Relaxed crystal structures

UHfNb2C4 (P2/m), relaxed in r2SCAN:
{"group": "P2/m", "cell": {"a": 5.676, "b": 3.257, "c": 5.696, "beta": 109.11}, "sites": [["U", "1a", 0, 0, 0], ["Hf", "1e", 0.5, 0.5, 0], ["Nb", "1f", 0, 0.5, 0.5], ["Nb", "1g", 0.5, 0, 0.5], ["C", "2m", 0.7538, 0, 0.2559], ["C", "2n", 0.258, 0.5, 0.2626]]}

ThHfNb2C4 (P2/m), relaxed in r2SCAN:
{"group": "P2/m", "cell": {"a": 5.808, "b": 3.309, "c": 5.872, "beta": 109.01}, "sites": [["Th", "1a", 0, 0, 0], ["Hf", "1e", 0.5, 0.5, 0], ["Nb", "1f", 0, 0.5, 0.5], ["Nb", "1g", 0.5, 0, 0.5], ["C", "2m", 0.743, 0, 0.2668], ["C", "2n", 0.2743, 0.5, 0.2794]]}
